Relaxed structures from a DFT study of an O vacancy holding one H in amorphous In-Ga-Zn oxide (In:Ga:Zn = 4:2:3)

They can include metastable forms and reference structures, such as a clean host or a free molecule. Learned potentials proposed many of the starting structures, and made any amorphous part.

A periodic cell (Ga16HIn32O95Zn24, charge -1), relaxed in HSE06:
168
Lattice="12.9333 0 0 0 12.9333 0 0 0 12.9333" pbc="T T T"
In 5.168 7.718 0.02
O 10.556 9.807 0.02
Zn 3.536 1.94 0.17
Zn 2.895 4.754 0.258
Zn 9.902 1.189 0.403
O 1.988 0.724 0.523
Ga 11.35 8.218 0.526
O 5.195 0.913 0.567
O 0.21 8.685 0.705
Zn 8.834 10.648 0.687
Ga 6.91 1.526 0.771
O 1.371 5.771 0.789
O 6.994 3.291 1.05
In 11.658 11.489 1.017
O 9.718 12.346 1.248
O 8.858 5.666 1.308
Zn 5.467 4.392 1.447
Zn 1.815 7.554 1.412
In 3.423 10.208 1.436
O 0.189 2.577 1.501
O 9.903 2.746 1.516
O 3.708 3.462 1.544
O 6.525 8.224 1.468
O 3.669 8.119 1.647
O 11.753 4.991 1.84
Ga 11.544 3.134 2.148
O 10.593 7.757 2.128
Zn 1.071 0.927 2.241
O 5.221 10.883 2.206
Zn 5.26 12.806 2.21
Zn 7.533 6.827 2.329
O 7.164 0.657 2.427
Ga 10.337 5.992 2.415
O 12.612 12.616 2.434
O 8.171 10.526 2.494
In 8.256 3.767 2.64
Zn 0.568 5.401 2.559
Ga 6.576 9.552 2.715
O 11.32 10.274 2.802
O 6.611 5.231 2.872
Zn 0.187 9.12 2.873
O 1.959 10.171 2.898
Ga 8.405 12.341 2.977
O 0.957 7.237 3.205
In 3.173 3.451 3.556
Zn 4.099 7.878 3.709
O 7.948 8.123 3.743
In 9.814 9.048 3.701
O 1.951 1.714 3.777
O 11.556 2.638 3.912
O 1.342 4.398 4.016
O 9.626 5.325 3.959
O 3.834 5.871 3.994
O 4.701 0.175 4.088
O 5.123 3.185 4.125
O 9.796 12.901 4.055
In 11.996 11.804 4.233
O 5.573 9.263 4.298
In 9.619 2.083 4.427
Zn 6.059 1.53 4.491
Zn 0.372 2.712 4.625
O 7.362 12.062 4.702
In 5.694 5.059 4.758
O 12.84 9.751 4.787
In 1.966 6.322 4.956
O 10.872 7.616 4.972
In 1.922 10.169 5.029
In 5.479 11.29 5.058
In 2.817 0.419 5.217
O 0.989 12.254 5.201
O 2.958 8.278 5.286
Zn 6.9 8.121 5.413
H 7.399 4.272 5.564
Ga 10.295 5.96 5.571
O 9.484 9.927 5.585
O 3.497 11.353 5.692
Ga 12.202 8.477 5.914
In 9.174 11.925 5.906
O 6.088 6.535 6.057
O 11.274 12.315 6.122
O 3.336 2.195 6.155
O 0.563 7.242 6.238
O 11.577 4.886 6.328
O 6.386 1.796 6.434
O 0.122 2.005 6.491
O 9.635 2.242 6.574
Zn 7.882 3.19 6.718
O 2.061 4.917 6.699
Zn 1.708 2.983 7.111
O 9.347 6.593 7.112
O 7.247 8.942 7.14
In 0.1 12.807 7.087
Ga 4.802 2.514 7.22
Zn 2.818 8.307 7.267
In 9.428 8.774 7.342
O 1.604 9.944 7.305
O 5.569 11.443 7.292
O 4.825 4.35 7.424
In 11.465 3.081 7.454
O 11.54 9.12 7.484
O 2.183 0.132 7.634
In 0.193 5.786 7.617
Zn 6.544 0.178 7.655
Zn 6.45 5.599 7.692
O 8.385 12.537 7.676
In 3.24 11.248 7.851
Ga 5.951 9.785 8.079
Zn 9.493 1.023 8.246
Ga 3.286 5.052 8.168
O 4.137 9.376 8.348
O 7.599 4.158 8.353
O 2.402 6.815 8.401
O 4.969 1.232 8.616
O 0.191 3.956 8.603
Ga 9.99 5.824 8.711
O 2.68 3.089 8.823
O 11.661 6.596 8.848
In 0.112 9.738 8.808
O 10.244 4.025 8.897
O 12.659 11.776 8.873
O 11.19 1.5 9.074
O 5.997 6.503 9.31
In 2.756 1.091 9.385
O 9.028 9.036 9.354
O 8.142 1.577 9.696
O 6.288 9.576 9.874
Ga 7.863 3.423 9.988
In 7.452 7.777 10.033
O 3.074 11.608 9.969
O 3.356 5.259 10.087
O 9.068 6.417 10.188
O 1.614 8.937 10.239
In 1.414 4.139 10.309
Ga 2.381 7.079 10.271
In 11.947 12.885 10.472
In 5.617 1.351 10.628
In 10.858 3.036 10.631
Zn 12.043 7.239 10.568
O 11.932 9.22 10.59
O 9.915 12.118 10.604
O 0.973 0.926 10.68
In 3.625 9.714 10.702
O 6.621 12.413 10.704
O 6.151 3.375 10.797
In 9.993 10.037 10.846
Ga 8.372 0.126 10.872
In 5.319 5.365 10.903
O 0.853 6.211 10.873
O 3.71 1.019 11.24
O 3.807 7.711 11.292
O 9.043 3.83 11.374
Ga 6.467 10.667 11.352
O 12.511 3.866 11.556
In 2.075 12.378 11.816
O 6.957 6.785 11.889
Zn 0.584 9.699 11.914
O 8.126 10.258 11.934
O 11.358 1.401 11.984
O 2.233 3.316 12.049
O 12.801 11.634 12.138
In 8.898 5.764 12.161
O 11.13 6.742 12.333
O 5.088 9.931 12.294
O 8.145 0.99 12.469
In 0.499 2.121 12.47
Zn 12.724 5.495 12.625
O 2.441 10.473 12.559
O 4.698 5.562 12.924

A periodic cell (Ga16HIn32O95Zn24, charge +1), relaxed in r2SCAN:
168
Lattice="12.9333 0 0 0 12.9333 0 0 0 12.9333" pbc="T T T"
Zn 3.516 1.951 0.19
Zn 2.882 4.796 0.225
O 5.262 0.933 0.541
Zn 9.931 1.175 0.454
Ga 11.371 8.208 0.492
O 1.988 0.736 0.603
Ga 6.947 1.634 0.643
Zn 8.835 10.52 0.628
O 0.222 8.698 0.676
O 1.359 5.795 0.771
In 11.664 11.477 1.001
O 6.996 3.342 1.094
O 9.671 12.297 1.216
O 8.852 5.675 1.314
Zn 5.446 4.432 1.443
Zn 1.817 7.592 1.378
O 6.549 8.279 1.416
In 3.491 10.256 1.401
O 0.204 2.626 1.538
O 3.697 3.471 1.485
O 9.855 2.678 1.646
O 3.673 8.15 1.61
O 11.721 4.979 1.791
O 10.62 7.762 2.105
Ga 11.531 3.129 2.177
Zn 5.225 12.895 2.223
O 7.314 0.641 2.316
Zn 1.036 0.945 2.296
Zn 7.525 6.86 2.259
O 5.254 10.953 2.33
Ga 10.342 6.006 2.413
O 8.238 10.436 2.437
O 12.528 12.691 2.418
Zn 0.514 5.446 2.52
In 8.247 3.878 2.689
Zn 0.172 9.155 2.831
Ga 6.622 9.523 2.751
O 1.964 10.194 2.837
O 11.303 10.298 2.78
O 6.571 5.304 2.852
Ga 8.569 12.214 2.905
H 7.31 1.264 3.067
O 0.912 7.28 3.16
In 3.066 3.506 3.455
Zn 4.052 7.993 3.631
O 7.95 8.111 3.705
In 9.831 9.027 3.68
O 1.915 1.761 3.821
O 3.757 5.985 3.899
O 11.53 2.669 3.954
O 5.06 3.328 3.985
O 1.275 4.46 4.001
O 9.643 5.284 3.954
O 9.837 12.909 4.045
O 4.708 0.276 4.07
In 11.94 11.842 4.233
O 5.587 9.199 4.311
In 9.601 2.093 4.47
O 7.42 11.958 4.557
Zn 0.337 2.79 4.666
In 5.514 5.188 4.68
O 12.803 9.761 4.751
In 1.908 6.392 4.901
In 5.483 11.315 4.944
Zn 5.402 1.795 5.021
O 10.883 7.579 4.953
In 1.891 10.21 4.97
O 2.943 8.321 5.238
O 0.929 12.259 5.171
In 2.736 0.432 5.258
Zn 6.952 8.066 5.391
Ga 10.342 5.918 5.575
O 9.452 9.887 5.57
O 3.501 11.377 5.611
O 6.626 6.243 5.929
Ga 12.189 8.492 5.896
In 9.123 11.892 5.887
O 3.573 2.152 6.125
O 11.219 12.32 6.174
O 11.659 4.849 6.306
O 0.578 7.289 6.255
O 0.211 2.004 6.489
O 9.719 2.177 6.614
O 6.35 1.959 6.675
O 2.138 4.946 6.66
Zn 1.791 3.01 7.113
O 9.391 6.531 7.112
In 0.08 12.786 7.101
Zn 8.007 2.821 7.154
Zn 2.763 8.363 7.201
O 7.202 8.801 7.161
O 1.582 9.992 7.249
O 5.602 11.434 7.215
In 9.424 8.718 7.317
O 4.87 4.456 7.396
In 11.55 3.051 7.474
O 11.527 9.117 7.475
O 2.19 0.138 7.553
Ga 4.65 2.596 7.616
In 0.242 5.788 7.609
Zn 6.566 5.566 7.702
O 8.353 12.562 7.659
Zn 6.503 0.172 7.75
In 3.269 11.251 7.779
Ga 5.942 9.774 8.029
Ga 3.363 5.261 8.088
Zn 9.675 0.816 8.275
O 4.125 9.368 8.279
O 7.663 4.141 8.441
O 2.408 6.897 8.379
O 0.389 3.909 8.553
O 2.956 2.913 8.71
Ga 10.027 5.8 8.725
O 5.014 1.107 8.762
O 11.706 6.572 8.844
In 0.129 9.716 8.784
O 10.348 4.01 8.906
O 12.693 11.757 8.896
O 11.297 1.458 9.066
O 5.982 6.495 9.254
O 8.98 9.076 9.301
In 2.734 0.945 9.419
O 8.308 1.595 9.669
O 6.193 9.591 9.862
O 3.075 11.641 9.907
O 3.358 5.242 10.006
In 7.432 7.795 9.994
Ga 7.856 3.376 10.096
O 9.077 6.441 10.16
O 1.651 8.957 10.219
In 1.485 4.136 10.299
Ga 2.385 7.121 10.267
In 11.984 12.855 10.506
Zn 12.076 7.218 10.562
O 11.961 9.19 10.574
In 3.682 9.74 10.647
O 9.939 12.1 10.572
O 0.975 0.927 10.714
In 10.849 2.993 10.656
O 6.679 12.398 10.741
Ga 8.419 0.141 10.845
In 5.562 1.261 10.794
In 10.019 10.001 10.794
O 6.132 3.308 10.854
In 5.325 5.369 10.885
O 0.885 6.212 10.866
O 3.865 7.712 11.231
O 3.639 0.954 11.34
O 9.061 3.841 11.427
Ga 6.493 10.645 11.358
O 12.533 3.858 11.527
O 6.946 6.775 11.856
Zn 0.616 9.677 11.885
O 8.139 10.121 11.88
In 2.055 12.366 11.893
O 11.36 1.382 12.03
O 2.265 3.32 12.035
In 8.929 5.811 12.149
O 12.83 11.614 12.144
O 11.127 6.726 12.309
O 5.091 9.981 12.333
O 8.207 1.051 12.428
In 0.506 2.142 12.501
O 2.462 10.444 12.526
Zn 12.716 5.473 12.61
O 4.682 5.571 12.905
In 5.172 7.731 12.931
O 10.582 9.801 12.915

A periodic cell (Ga16HIn32O95Zn24, charge +1), relaxed in HSE06:
168
Lattice="12.9333 0 0 0 12.9333 0 0 0 12.9333" pbc="T T T"
Zn 3.518 1.941 0.189
Zn 2.887 4.791 0.209
Zn 9.933 1.183 0.447
Ga 11.365 8.211 0.5
O 1.979 0.745 0.594
O 5.256 0.936 0.571
Ga 6.943 1.613 0.648
Zn 8.847 10.547 0.625
O 0.214 8.703 0.685
O 1.363 5.785 0.769
In 11.662 11.462 1.021
O 6.999 3.317 1.103
O 9.697 12.306 1.233
O 8.857 5.676 1.298
Zn 5.457 4.426 1.412
Zn 1.813 7.582 1.373
O 6.513 8.268 1.422
In 3.461 10.252 1.415
O 0.176 2.595 1.525
O 3.699 3.479 1.481
O 9.861 2.694 1.631
O 3.662 8.163 1.586
O 11.727 4.98 1.82
O 10.61 7.757 2.105
Ga 11.526 3.137 2.178
Zn 7.526 6.866 2.249
Zn 5.237 12.881 2.246
O 7.323 0.633 2.325
Zn 1.022 0.933 2.287
O 5.235 10.945 2.268
Ga 10.337 6.003 2.407
O 8.215 10.449 2.419
O 12.56 12.629 2.44
Zn 0.525 5.449 2.525
In 8.254 3.865 2.68
Ga 6.601 9.542 2.725
O 6.585 5.29 2.832
O 11.293 10.283 2.803
Zn 0.185 9.146 2.851
O 1.979 10.18 2.871
Ga 8.571 12.208 2.917
H 7.346 1.27 3.058
O 0.93 7.273 3.166
In 3.053 3.473 3.434
Zn 4.034 8.029 3.631
O 7.948 8.121 3.694
In 9.829 9.011 3.691
O 1.918 1.74 3.821
O 11.531 2.663 3.948
O 3.761 6.039 3.899
O 5.017 3.354 4.011
O 1.303 4.453 3.999
O 9.638 5.294 3.952
O 4.718 0.262 4.096
O 9.828 12.91 4.058
In 11.955 11.813 4.247
O 5.584 9.235 4.295
In 9.613 2.088 4.472
In 5.508 5.219 4.626
O 7.426 11.931 4.565
Zn 0.338 2.78 4.665
O 12.822 9.756 4.766
In 1.924 6.395 4.907
Zn 5.381 1.813 5.027
O 10.894 7.578 4.951
In 1.899 10.211 4.997
In 5.495 11.319 4.986
O 0.94 12.253 5.191
In 2.738 0.421 5.269
O 2.938 8.332 5.261
Zn 6.944 8.072 5.381
Ga 10.344 5.921 5.57
O 9.481 9.882 5.578
O 3.506 11.379 5.636
O 6.56 6.256 5.926
Ga 12.198 8.483 5.899
In 9.136 11.879 5.882
O 3.56 2.13 6.14
O 0.571 7.26 6.241
O 11.235 12.308 6.162
O 11.645 4.842 6.312
O 0.204 2.01 6.499
O 9.723 2.186 6.608
O 6.341 1.956 6.676
O 2.134 4.951 6.673
Zn 7.999 2.82 7.135
Zn 1.785 3.012 7.133
O 9.405 6.541 7.109
O 7.219 8.826 7.136
In 0.08 12.792 7.099
Zn 2.788 8.38 7.224
O 5.614 11.432 7.215
In 9.435 8.72 7.323
O 1.588 9.992 7.274
O 4.854 4.433 7.447
In 11.545 3.05 7.479
O 11.541 9.103 7.477
O 2.18 0.128 7.575
Ga 4.63 2.582 7.626
In 0.226 5.777 7.596
O 8.367 12.57 7.632
Zn 6.512 0.174 7.736
Zn 6.541 5.545 7.695
In 3.262 11.255 7.798
Ga 5.96 9.776 8.028
Ga 3.352 5.262 8.098
Zn 9.674 0.824 8.278
O 4.141 9.4 8.31
O 7.681 4.142 8.426
O 2.431 6.905 8.384
O 0.39 3.921 8.557
O 2.938 2.889 8.728
Ga 10.031 5.798 8.721
O 5.006 1.098 8.755
O 11.711 6.559 8.841
In 0.118 9.74 8.787
O 10.361 4.013 8.907
O 12.675 11.773 8.89
O 11.297 1.469 9.073
O 6.004 6.481 9.265
O 9.018 9.039 9.309
In 2.719 0.937 9.434
O 8.3 1.588 9.667
O 6.279 9.58 9.831
O 3.054 11.641 9.919
O 3.351 5.239 10.01
In 7.451 7.776 9.993
Ga 7.86 3.372 10.077
O 9.087 6.426 10.165
O 1.631 8.966 10.228
In 1.479 4.148 10.297
Ga 2.377 7.13 10.262
In 11.98 12.862 10.509
Zn 12.063 7.236 10.551
O 11.948 9.21 10.565
O 9.937 12.108 10.558
O 0.972 0.914 10.727
In 10.855 3.001 10.652
In 3.643 9.751 10.668
O 6.671 12.412 10.739
Ga 8.414 0.141 10.848
In 5.554 1.266 10.764
O 6.136 3.303 10.833
In 10.013 10.018 10.792
In 5.322 5.361 10.869
O 0.883 6.218 10.859
O 3.842 7.725 11.231
O 3.649 0.95 11.336
Ga 6.5 10.643 11.32
O 9.062 3.841 11.406
O 12.534 3.858 11.522
O 6.958 6.779 11.851
Zn 0.594 9.693 11.893
O 8.151 10.181 11.872
In 2.045 12.376 11.903
O 11.36 1.393 12.014
O 2.251 3.319 12.022
In 8.921 5.798 12.141
O 12.816 11.624 12.16
O 11.137 6.736 12.312
O 5.098 9.963 12.269
O 8.203 1.033 12.437
In 0.504 2.149 12.492
O 2.463 10.471 12.543
Zn 12.728 5.487 12.59
O 4.691 5.573 12.877
In 5.168 7.74 12.909
O 10.584 9.802 12.916

A periodic cell (Ga16HIn32O95Zn24, charge +1), relaxed in r2SCAN:
168
Lattice="12.9333 0 0 0 12.9333 0 0 0 12.9333" pbc="T T T"
O 4.681 5.567 0.006
In 5.17 7.712 0.04
Zn 3.554 1.957 0.149
Zn 2.891 4.755 0.288
Zn 9.843 1.178 0.35
O 2.009 0.715 0.516
Ga 11.309 8.257 0.503
O 5.101 0.808 0.615
O 0.166 8.715 0.709
Zn 8.752 10.666 0.706
Ga 6.8 1.471 0.754
O 1.388 5.808 0.771
O 6.901 3.258 0.938
In 11.613 11.52 1.018
O 9.656 12.368 1.27
Zn 5.408 4.379 1.44
O 8.871 5.614 1.363
Zn 1.821 7.576 1.438
O 6.606 8.274 1.418
In 3.456 10.228 1.412
O 0.224 2.57 1.54
O 9.876 2.691 1.524
O 3.679 3.434 1.583
O 11.793 4.981 1.714
O 3.686 8.129 1.663
Ga 11.542 3.122 2.052
O 10.594 7.781 2.139
Zn 1.098 0.864 2.223
Ga 10.416 6.007 2.317
Zn 7.511 6.819 2.294
Zn 5.169 12.793 2.267
O 5.213 10.856 2.389
O 12.522 12.707 2.432
O 7.131 0.726 2.468
In 8.163 3.705 2.503
Zn 0.629 5.33 2.515
O 8.167 10.537 2.54
O 6.59 5.225 2.822
Zn 0.152 9.103 2.843
Ga 6.603 9.5 2.776
O 1.934 10.164 2.847
O 11.286 10.302 2.779
Ga 8.409 12.391 2.942
O 0.908 7.208 3.189
In 3.197 3.292 3.631
Zn 4.089 7.935 3.712
O 7.977 8.061 3.728
In 9.786 9.105 3.712
O 1.868 1.654 3.789
O 11.456 2.994 3.914
O 9.791 0.05 4.036
O 1.379 4.37 3.998
O 10.09 5.248 4.036
O 3.841 5.961 4.013
O 4.663 0.204 4.116
O 5.223 3.141 4.098
H 10.709 4.447 4.095
In 11.986 11.814 4.225
Zn 6.193 1.425 4.413
In 9.56 2.136 4.397
O 5.637 9.161 4.385
Zn 0.322 2.735 4.584
In 5.59 5.069 4.697
O 12.812 9.751 4.743
O 7.32 12.204 4.697
In 1.922 6.327 4.936
O 10.821 7.722 5.047
In 1.904 10.172 4.985
In 5.471 11.261 5.008
In 2.792 0.404 5.249
O 0.966 12.227 5.194
O 2.932 8.287 5.282
Zn 6.986 8.002 5.449
O 9.291 9.972 5.595
Ga 10.423 6.086 5.748
O 3.495 11.323 5.676
O 6.775 6.136 5.894
In 9.151 12.016 5.894
O 3.324 2.29 6.017
Ga 12.214 8.548 5.957
O 11.253 12.261 6.133
O 0.53 7.263 6.251
O 6.439 1.837 6.364
O 0.108 2 6.438
O 11.633 4.896 6.394
O 9.731 2.173 6.494
O 2.061 4.93 6.674
Ga 4.818 2.565 7.079
Zn 8.037 2.688 7.125
Zn 1.681 3.002 7.062
In 0.086 12.799 7.083
O 4.844 4.425 7.248
O 9.382 6.627 7.201
Zn 2.733 8.299 7.254
O 7.172 8.72 7.259
O 1.56 9.948 7.288
O 5.587 11.383 7.269
In 9.399 8.83 7.365
In 11.458 3.041 7.476
O 11.504 9.19 7.51
O 2.21 0.159 7.563
Zn 6.478 0.146 7.664
Zn 6.559 5.498 7.68
In 0.264 5.799 7.683
O 8.337 12.597 7.671
In 3.231 11.228 7.824
Ga 3.312 5.042 8.135
Ga 5.908 9.734 8.091
O 4.092 9.333 8.34
O 7.561 3.983 8.37
O 2.353 6.804 8.401
O 4.959 1.273 8.486
Zn 9.593 0.652 8.627
O 0.202 3.915 8.623
O 2.735 3.12 8.735
Ga 10.055 5.83 8.768
In 0.117 9.738 8.837
O 10.223 4.013 8.914
O 11.708 6.623 8.89
O 12.694 11.788 8.89
O 11.235 1.491 9.094
O 5.994 6.435 9.231
In 2.79 1.117 9.329
O 8.97 9.109 9.388
O 8.081 1.508 9.798
In 7.421 7.748 9.939
O 6.204 9.541 9.925
O 3.115 11.616 9.937
Ga 7.897 3.381 10.073
O 3.367 5.254 10.058
O 9.051 6.419 10.178
In 1.448 4.119 10.311
Ga 2.389 7.066 10.281
O 1.619 8.924 10.256
O 9.912 12.201 10.388
In 5.665 1.413 10.499
In 12.017 12.888 10.514
Zn 12.084 7.264 10.613
O 11.936 9.237 10.628
O 6.464 12.402 10.559
O 1.024 0.942 10.673
In 10.888 3.038 10.654
In 3.638 9.691 10.671
O 6.163 3.418 10.821
In 10.015 10.113 10.814
In 5.317 5.383 10.907
O 0.861 6.202 10.893
Ga 8.25 12.833 10.995
O 3.76 1.07 11.193
O 3.853 7.689 11.266
Ga 6.363 10.714 11.347
O 9.078 3.827 11.44
O 12.541 3.861 11.585
In 2.188 12.406 11.783
O 6.952 6.801 11.867
Zn 0.601 9.727 11.938
O 8.122 10.832 11.86
O 11.363 1.39 12.02
O 2.273 3.313 12.064
In 8.906 5.796 12.163
O 12.76 11.631 12.16
O 11.087 6.75 12.342
O 5.068 9.953 12.377
O 8.064 0.928 12.493
In 0.53 2.114 12.491
O 2.439 10.479 12.531
Zn 12.724 5.505 12.63
O 10.414 9.802 12.928

A periodic cell (Ga16HIn32O95Zn24, charge +1), relaxed in HSE06:
168
Lattice="12.9333 0 0 0 12.9333 0 0 0 12.9333" pbc="T T T"
In 5.161 7.718 0.019
Zn 3.554 1.962 0.149
Zn 2.894 4.759 0.257
Zn 9.851 1.174 0.358
O 2.012 0.72 0.506
Ga 11.304 8.258 0.509
O 5.093 0.816 0.636
O 0.159 8.722 0.715
Zn 8.762 10.686 0.699
Ga 6.793 1.456 0.777
O 1.387 5.793 0.77
O 6.903 3.239 0.954
In 11.601 11.51 1.045
O 9.672 12.367 1.286
Zn 5.422 4.391 1.407
O 8.874 5.616 1.355
Zn 1.804 7.564 1.419
O 6.561 8.253 1.431
In 3.409 10.218 1.419
O 0.204 2.538 1.515
O 9.886 2.708 1.502
O 3.684 3.455 1.564
O 3.663 8.136 1.632
O 11.795 4.982 1.72
Ga 11.545 3.127 2.041
O 10.596 7.773 2.142
Zn 1.088 0.857 2.214
Ga 10.415 6.003 2.311
Zn 7.512 6.824 2.296
O 5.181 10.844 2.309
Zn 5.167 12.77 2.276
O 7.108 0.717 2.5
In 8.172 3.701 2.494
Zn 0.624 5.348 2.521
O 8.134 10.541 2.512
O 12.554 12.651 2.455
Ga 6.568 9.524 2.741
O 6.594 5.218 2.81
O 11.278 10.289 2.804
Zn 0.164 9.098 2.863
O 1.943 10.156 2.884
Ga 8.376 12.372 2.979
O 0.924 7.208 3.192
In 3.162 3.3 3.582
Zn 4.063 7.965 3.701
O 7.985 8.065 3.726
In 9.787 9.089 3.726
O 1.878 1.65 3.785
O 11.463 2.984 3.894
O 9.757 0.066 4.046
O 1.383 4.372 3.996
O 10.105 5.256 4.037
O 3.831 5.999 4.005
O 4.671 0.18 4.134
O 5.149 3.175 4.123
H 10.711 4.457 4.089
In 12.017 11.785 4.24
Zn 6.138 1.475 4.392
In 9.573 2.144 4.376
O 5.626 9.19 4.355
Zn 0.319 2.728 4.59
In 5.57 5.098 4.655
O 7.335 12.113 4.704
O 12.835 9.753 4.763
In 1.929 6.334 4.942
O 10.839 7.718 5.046
In 1.918 10.175 5.015
In 5.479 11.257 5.053
O 0.986 12.227 5.219
In 2.799 0.401 5.252
O 2.929 8.296 5.3
Zn 6.977 8.006 5.431
O 9.355 9.971 5.609
O 3.502 11.329 5.704
Ga 10.441 6.087 5.751
O 6.713 6.146 5.889
In 9.175 12.005 5.888
Ga 12.223 8.544 5.962
O 3.312 2.249 6.061
O 11.273 12.274 6.111
O 0.527 7.247 6.241
O 6.429 1.844 6.341
O 0.106 2.003 6.45
O 11.638 4.896 6.402
O 9.746 2.245 6.45
O 2.066 4.934 6.675
Ga 4.817 2.561 7.077
Zn 8.04 2.682 7.093
Zn 1.681 3.007 7.074
In 0.09 12.808 7.087
O 9.402 6.631 7.201
O 7.191 8.757 7.218
O 4.832 4.406 7.286
Zn 2.746 8.306 7.277
O 1.569 9.951 7.315
O 5.599 11.38 7.279
In 9.411 8.824 7.369
In 11.456 3.046 7.481
O 11.519 9.176 7.516
O 2.199 0.143 7.605
Zn 6.483 0.149 7.643
O 8.357 12.668 7.621
Zn 6.546 5.473 7.676
In 0.264 5.797 7.674
In 3.229 11.229 7.845
Ga 3.3 5.034 8.144
Ga 5.924 9.727 8.089
O 7.575 3.964 8.361
O 2.348 6.8 8.404
O 4.108 9.347 8.355
O 4.967 1.277 8.484
O 0.208 3.927 8.617
Zn 9.59 0.629 8.689
O 2.713 3.123 8.762
Ga 10.071 5.831 8.77
In 0.109 9.757 8.841
O 10.242 4.018 8.92
O 11.724 6.615 8.889
O 12.663 11.799 8.884
O 11.233 1.498 9.107
O 6.037 6.426 9.242
In 2.789 1.133 9.331
O 9.001 9.092 9.388
O 8.062 1.497 9.832
O 6.275 9.528 9.897
In 7.451 7.737 9.956
O 3.13 11.602 9.952
Ga 7.894 3.373 10.065
O 3.37 5.259 10.057
O 9.08 6.422 10.187
In 1.436 4.134 10.309
Ga 2.378 7.068 10.276
O 1.601 8.931 10.261
O 9.899 12.202 10.393
In 5.676 1.413 10.475
In 12.022 12.885 10.528
Zn 12.079 7.275 10.609
O 11.928 9.25 10.619
O 6.456 12.403 10.575
O 1.036 0.911 10.687
In 10.887 3.037 10.655
In 3.606 9.687 10.684
O 6.16 3.416 10.808
In 10.015 10.117 10.816
In 5.321 5.379 10.887
O 0.862 6.2 10.895
Ga 8.235 12.817 11.032
O 3.777 1.074 11.176
O 3.832 7.694 11.261
Ga 6.367 10.698 11.315
O 9.078 3.834 11.421
O 12.541 3.85 11.574
In 2.248 12.43 11.779
O 6.972 6.802 11.867
Zn 0.578 9.759 11.946
O 8.117 10.841 11.852
O 11.364 1.394 12.007
O 2.261 3.311 12.045
In 8.908 5.79 12.158
O 12.702 11.627 12.18
O 11.096 6.752 12.349
O 5.069 9.926 12.319
O 8.06 0.905 12.529
In 0.533 2.108 12.474
O 2.433 10.513 12.541
Zn 12.723 5.497 12.624
O 4.69 5.575 12.907
O 10.4 9.786 12.922
